Relaxed crystal structures

Cu3PSe2S2 (Pmn21), relaxed in r2SCAN:
{"group": "Pmn2_1", "cell": {"a": 7.371, "b": 6.509, "c": 6.238}, "sites": [["Cu", "2a", 0, 0.1721, 0], ["Cu", "4b", 0.2476, 0.3406, 0.4621], ["P", "2a", 0, 0.8188, 0.492], ["Se", "2a", 0, 0.1435, 0.6127], ["Se", "2a", 0, 0.8241, 0.1311], ["S", "4b", 0.2348, 0.6623, 0.6016]]}

Cu3PSe2S2 (C2), relaxed in r2SCAN:
{"group": "C2", "cell": {"a": 11.723, "b": 5.335, "c": 5.344, "beta": 116.34}, "sites": [["Cu", "2a", 0, 0, 0], ["Cu", "4c", 0.2502, 0.4843, 0.2807], ["P", "2b", 0, 0.4673, 0.5], ["Se", "4c", 0.1256, 0.7164, 0.8617], ["S", "4c", 0.1175, 0.2457, 0.383]]}
